Relaxed structures: I4/mmm Ba4Sb2O(101) on Fm-3m BaTe(100)

3 cells of Ba4Sb2O(101) on 6 of BaTe(100), with [1-1-1] along [011]; the film is strained by +2.3% and −3.3% in the plane and +0.4% along its normal. The learned potential PET-MAD placed the film on the substrate, for up to three pairs of terminations. DFT then relaxed up to 6 Å on each side of the interface, with the rest of the substrate held and the rest of the film rigid, and the same atoms of each slab alone.

The strained slab of I4/mmm Ba4Sb2O(101) alone (60 Ba, 15 O and 30 Sb atoms), relaxed in r2SCAN+rVV10:
105
Lattice="-9.9285 0 0 -4.9642 -14.8927 0 0 0 38.4" pbc="T T F"
Ba -13.186 -13.344 7.189
Ba -11.531 -8.38 7.187
Ba -9.877 -3.413 7.188
Sb -10.173 -14.005 8.093
Sb -8.52 -9.04 8.096
Sb -6.866 -4.078 8.095
Ba -7.162 -12.229 8.254
Ba -5.507 -7.266 8.255
Ba -3.855 -2.303 8.253
Sb -3.826 -10.449 8.934
Sb -2.174 -5.484 8.93
Sb -0.516 -0.52 8.935
Ba -10.577 -11.225 10.236
Ba -8.929 -6.259 10.236
Ba -7.266 -1.297 10.237
O -7.31 -12.16 10.866
O -5.651 -7.198 10.868
O -4.001 -2.232 10.866
Ba -8.381 -14.573 10.953
Ba -6.726 -9.609 10.954
Ba -5.071 -4.647 10.954
Ba -4.832 -12.89 11.721
Ba -3.177 -7.927 11.722
Ba -1.523 -2.959 11.721
Sb -11.384 -13.672 12.792
Sb -9.729 -8.708 12.792
Sb -8.074 -3.744 12.792
Ba -8.268 -11.886 13.484
Ba -6.613 -6.922 13.484
Ba -4.958 -1.958 13.484
Sb -5.148 -10.099 14.177
Sb -3.493 -5.134 14.177
Sb -1.838 -0.17 14.177
Ba -11.835 -10.893 15.158
Ba -10.181 -5.929 15.158
Ba -8.526 -0.964 15.158
Ba -9.791 -14.178 16.017
O -8.962 -11.693 16.019
Ba -8.136 -9.213 16.017
O -7.307 -6.729 16.019
Ba -6.482 -4.249 16.017
O -5.652 -1.765 16.019
Ba -6.094 -12.494 16.876
Ba -4.439 -7.53 16.876
Ba -2.784 -2.566 16.876
Sb -12.778 -13.292 17.858
Sb -11.123 -8.328 17.858
Sb -9.469 -3.363 17.858
Ba -9.663 -11.506 18.551
Ba -8.008 -6.542 18.551
Ba -6.353 -1.577 18.551
Sb -8.197 -14.682 19.244
Sb -6.542 -9.718 19.244
Sb -4.888 -4.754 19.244
Ba -13.23 -10.513 20.224
Ba -11.575 -5.548 20.224
Ba -9.92 -0.584 20.224
Ba -11.186 -13.797 21.084
O -10.356 -11.313 21.085
Ba -9.531 -8.833 21.084
O -8.701 -6.349 21.085
Ba -7.876 -3.869 21.084
O -7.047 -1.384 21.085
Ba -7.488 -12.114 21.943
Ba -5.833 -7.15 21.943
Ba -4.179 -2.186 21.943
Sb -14.173 -12.911 22.925
Sb -12.518 -7.947 22.925
Sb -10.863 -2.983 22.925
Ba -11.057 -11.126 23.617
Ba -9.402 -6.162 23.617
Ba -7.747 -1.197 23.617
Sb -9.592 -14.302 24.31
Sb -7.937 -9.338 24.31
Sb -6.282 -4.374 24.31
Ba -4.696 -10.132 25.291
Ba -3.041 -5.168 25.291
Ba -1.387 -0.204 25.291
Ba -12.58 -13.417 26.15
O -11.751 -10.933 26.151
Ba -10.925 -8.453 26.15
O -10.096 -5.968 26.151
Ba -9.271 -3.488 26.15
O -8.441 -1.004 26.151
Ba -8.914 -11.755 26.975
Ba -7.259 -6.791 26.975
Ba -5.604 -1.827 26.975
Sb -5.623 -12.554 28.012
Sb -3.968 -7.59 28.012
Sb -2.313 -2.625 28.012
Ba -12.263 -10.77 28.754
Ba -10.608 -5.806 28.754
Ba -8.953 -0.842 28.754
Sb -10.973 -13.936 29.281
Sb -9.319 -8.972 29.281
Sb -7.664 -4.008 29.281
Ba -7.569 -14.684 30.014
Ba -5.915 -9.72 30.014
Ba -4.26 -4.755 30.014
O -3.768 -10.521 30.953
O -2.113 -5.557 30.953
O -0.459 -0.593 30.953
Ba -13.779 -13.023 31.21
Ba -12.124 -8.058 31.21
Ba -10.47 -3.094 31.21

The interface (96 Ba, 15 O, 30 Sb and 36 Te atoms), relaxed in r2SCAN+rVV10:
177
Lattice="-9.9285 0 0 -4.9642 -14.8927 0 0 0 57.6" pbc="T T F"
Te -14.888 -14.888 6.722
Te -9.924 -14.888 6.722
Te -9.924 -9.924 6.722
Te -4.959 -9.924 6.722
Te -9.924 -4.959 6.722
Te -4.959 -4.959 6.722
Ba -12.404 -12.408 6.802
Ba -7.44 -12.408 6.802
Ba -12.404 -7.443 6.802
Ba -7.44 -7.443 6.802
Ba -7.44 -2.479 6.802
Ba -2.476 -2.479 6.802
Ba -14.886 -14.887 10.203
Ba -9.922 -14.887 10.203
Te -12.407 -12.404 10.223
Te -7.442 -12.404 10.223
Ba -9.922 -9.923 10.203
Ba -4.958 -9.923 10.203
Te -12.407 -7.44 10.223
Te -7.442 -7.44 10.223
Ba -9.922 -4.959 10.203
Ba -4.958 -4.959 10.203
Te -7.442 -2.476 10.223
Te -2.478 -2.476 10.223
Ba -12.411 -12.411 13.725
Ba -7.446 -12.411 13.725
Te -9.929 -9.928 13.725
Te -4.964 -9.928 13.725
Ba -7.446 -7.446 13.725
Ba -2.482 -7.446 13.725
Te -9.929 -4.964 13.725
Te -4.964 -4.964 13.725
Ba -7.446 -2.482 13.725
Ba -2.482 -2.482 13.725
Te -4.964 0 13.725
Te 0 0 13.725
Te -12.411 -12.411 17.235
Te -7.446 -12.411 17.235
Ba -9.929 -9.928 17.235
Ba -4.964 -9.928 17.235
Te -7.446 -7.446 17.235
Te -2.482 -7.446 17.235
Ba -9.929 -4.964 17.235
Ba -4.964 -4.964 17.235
Te -7.446 -2.482 17.235
Te -2.482 -2.482 17.235
Ba -4.964 0 17.235
Ba 0 0 17.235
Ba -7.477 -7.43 20.606
Ba -7.476 -2.482 20.638
Ba -12.379 -12.428 20.739
Te -4.96 -9.95 20.712
Te -4.978 -4.953 20.729
Te -4.947 -0.007 20.707
Ba -7.464 -12.41 20.822
Te -9.928 -9.928 20.798
Ba -2.484 -7.43 20.808
Te -9.973 -4.954 20.809
Ba -2.5 -2.485 20.827
Te -4.996 -14.876 20.864
Te -7.391 -7.532 23.897
Te -7.596 -2.502 23.961
Ba -4.797 -9.957 24.075
Te -12.308 -12.391 24.208
Ba -4.992 -0.055 24.223
Ba -5.196 -5.016 24.325
Te -2.59 -7.384 24.403
Ba -10.126 -4.898 24.432
Ba -9.818 -9.744 24.527
Ba -9.831 -0.014 24.509
Te -7.347 -12.457 24.605
Te -2.611 -2.485 24.574
O -6.155 -5.032 26.8
O -5.111 -0.055 26.849
Ba -10.116 -12.37 26.972
O -8.763 -9.791 26.957
Ba -6.394 -2.431 27.041
Ba -7.939 -7.225 27.103
Ba -6.492 -10.804 27.892
Ba -2.853 -0.789 27.866
Ba -4.24 -5.881 28.119
Sb -10.831 -6.164 28.689
Sb -9.404 -1.398 28.683
Sb -12.958 -11.282 28.862
Ba -9.979 -9.467 29.229
Ba -11.487 -14.511 29.346
Ba -7.971 -4.538 29.427
Sb -8.271 -12.785 30.046
Sb -6.499 -7.834 30.141
Sb -4.81 -2.822 30.161
Ba -4.954 -13.488 31.062
Ba -1.538 -3.546 31.081
Ba -3.304 -8.628 31.203
O -11.979 -14.329 31.91
Ba -11.154 -11.849 31.909
O -10.324 -9.365 31.91
Ba -9.499 -6.885 31.909
O -8.669 -4.4 31.91
Ba -7.844 -1.92 31.909
Ba -7.456 -10.166 32.767
Ba -5.801 -5.201 32.767
Ba -4.147 -0.237 32.767
Sb -4.212 -10.963 33.749
Sb -2.558 -5.999 33.749
Sb -0.903 -1.035 33.749
Ba -12.68 -14.142 34.442
Ba -11.025 -9.177 34.442
Ba -9.37 -4.213 34.442
Sb -9.56 -12.354 35.135
Sb -7.905 -7.39 35.135
Sb -6.25 -2.425 35.135
Ba -6.319 -13.148 36.115
Ba -4.664 -8.184 36.115
Ba -3.009 -3.22 36.115
O -13.373 -13.948 36.976
Ba -12.548 -11.469 36.975
O -11.719 -8.984 36.976
Ba -10.893 -6.504 36.975
O -10.064 -4.02 36.976
Ba -9.239 -1.54 36.975
Ba -10.506 -14.75 37.834
Ba -8.851 -9.785 37.834
Ba -7.196 -4.821 37.834
Sb -5.607 -10.583 38.816
Sb -3.952 -5.619 38.816
Sb -2.297 -0.654 38.816
Ba -14.074 -13.761 39.508
Ba -12.419 -8.797 39.508
Ba -10.765 -3.833 39.508
Sb -10.954 -11.973 40.201
Sb -9.299 -7.009 40.201
Sb -7.645 -2.045 40.201
Ba -7.713 -12.768 41.182
Ba -6.059 -7.804 41.182
Ba -4.404 -2.839 41.182
O -4.839 -13.568 42.043
Ba -4.014 -11.088 42.041
O -3.185 -8.604 42.043
Ba -2.359 -6.124 42.041
O -1.53 -3.64 42.043
Ba -0.705 -1.16 42.041
Ba -11.9 -14.369 42.9
Ba -10.245 -9.405 42.9
Ba -8.591 -4.441 42.9
Sb -7.001 -10.202 43.882
Sb -5.346 -5.238 43.882
Sb -3.692 -0.274 43.882
Ba -5.54 -13.381 44.575
Ba -3.885 -8.417 44.575
Ba -2.231 -3.452 44.575
Sb -12.349 -11.593 45.268
Sb -10.694 -6.629 45.268
Sb -9.039 -1.665 45.268
Ba -8.992 -12.371 46.317
Ba -7.337 -7.407 46.317
Ba -5.683 -2.443 46.317
Ba -5.416 -10.697 47.085
Ba -3.762 -5.733 47.085
Ba -2.107 -0.769 47.085
O -6.502 -13.103 47.196
O -4.847 -8.139 47.196
O -3.192 -3.175 47.196
Ba -13.141 -14.049 47.806
Ba -11.486 -9.085 47.806
Ba -9.831 -4.121 47.806
Sb -9.976 -14.81 49.108
Sb -8.321 -9.845 49.108
Sb -6.667 -4.881 49.108
Ba -6.649 -13.043 49.797
Ba -4.995 -8.079 49.797
Ba -3.34 -3.115 49.797
Sb -13.57 -11.266 49.937
Sb -11.915 -6.302 49.937
Sb -10.26 -1.338 49.937
Ba -10.554 -11.899 50.857
Ba -8.899 -6.935 50.857
Ba -7.245 -1.971 50.857

The strained slab of I4/mmm Ba4Sb2O(101) alone (60 Ba, 15 O and 30 Sb atoms), relaxed in r2SCAN+rVV10:
105
Lattice="-9.9285 0 0 -4.9642 -14.8927 0 0 0 38.4" pbc="T T F"
Ba -9.892 -12.24 7.195
Ba -8.235 -7.272 7.195
Ba -6.582 -2.31 7.196
O -10.007 -14.761 7.439
O -8.351 -9.794 7.439
O -6.697 -4.833 7.439
Ba -6.211 -10.593 8.434
Ba -4.556 -5.63 8.435
Ba -2.901 -0.666 8.434
Sb -12.741 -11.311 9.109
Sb -11.086 -6.346 9.11
Sb -9.432 -1.382 9.11
Ba -11.456 -14.485 9.648
Ba -9.801 -9.521 9.646
Ba -8.147 -4.556 9.648
Sb -8.181 -12.712 10.409
Sb -6.525 -7.747 10.411
Sb -4.871 -2.784 10.41
Ba -4.869 -13.507 11.427
Ba -3.213 -8.543 11.427
Ba -1.56 -3.579 11.428
O -11.969 -14.32 12.257
Ba -11.144 -11.84 12.256
O -10.314 -9.356 12.257
Ba -9.489 -6.876 12.256
O -8.659 -4.392 12.257
Ba -7.834 -1.912 12.256
Ba -7.446 -10.157 13.115
Ba -5.792 -5.193 13.115
Ba -4.137 -0.229 13.115
Sb -4.202 -10.954 14.097
Sb -2.548 -5.99 14.097
Sb -0.893 -1.026 14.097
Ba -12.67 -14.133 14.789
Ba -11.015 -9.169 14.789
Ba -9.36 -4.205 14.789
Sb -9.55 -12.345 15.482
Sb -7.895 -7.381 15.482
Sb -6.24 -2.417 15.482
Ba -6.309 -13.14 16.462
Ba -4.654 -8.175 16.462
Ba -2.999 -3.211 16.462
O -13.363 -13.94 17.323
Ba -12.538 -11.46 17.322
O -11.709 -8.976 17.323
Ba -10.884 -6.496 17.322
O -10.054 -4.011 17.323
Ba -9.229 -1.532 17.322
Ba -10.496 -14.741 18.181
Ba -8.841 -9.777 18.181
Ba -7.186 -4.813 18.181
Sb -5.597 -10.574 19.163
Sb -3.942 -5.61 19.163
Sb -2.288 -0.646 19.163
Ba -14.064 -13.753 19.855
Ba -12.41 -8.788 19.855
Ba -10.755 -3.824 19.855
Sb -10.944 -11.965 20.548
Sb -9.29 -7.001 20.548
Sb -7.635 -2.036 20.548
Ba -7.703 -12.759 21.529
Ba -6.049 -7.795 21.529
Ba -4.394 -2.831 21.529
O -4.83 -13.56 22.39
Ba -4.004 -11.08 22.389
O -3.175 -8.595 22.39
Ba -2.35 -6.115 22.389
O -1.52 -3.631 22.39
Ba -0.695 -1.151 22.389
Ba -11.89 -14.361 23.247
Ba -10.235 -9.396 23.247
Ba -8.581 -4.432 23.247
Sb -6.992 -10.194 24.229
Sb -5.337 -5.23 24.229
Sb -3.682 -0.265 24.229
Ba -5.53 -13.372 24.922
Ba -3.876 -8.408 24.922
Ba -2.221 -3.444 24.922
Sb -12.339 -11.585 25.615
Sb -10.684 -6.62 25.615
Sb -9.029 -1.656 25.615
Ba -8.982 -12.363 26.664
Ba -7.328 -7.398 26.664
Ba -5.673 -2.434 26.664
Ba -5.407 -10.689 27.432
Ba -3.752 -5.724 27.432
Ba -2.097 -0.76 27.432
O -6.492 -13.094 27.544
O -4.837 -8.13 27.544
O -3.183 -3.166 27.544
Ba -13.131 -14.041 28.153
Ba -11.476 -9.076 28.153
Ba -9.822 -4.112 28.153
Sb -9.966 -14.801 29.455
Sb -8.312 -9.837 29.455
Sb -6.657 -4.872 29.455
Ba -6.64 -13.034 30.144
Ba -4.985 -8.07 30.144
Ba -3.33 -3.106 30.144
Sb -13.56 -11.258 30.284
Sb -11.905 -6.293 30.284
Sb -10.25 -1.329 30.284
Ba -10.544 -11.891 31.204
Ba -8.89 -6.927 31.204
Ba -7.235 -1.962 31.204
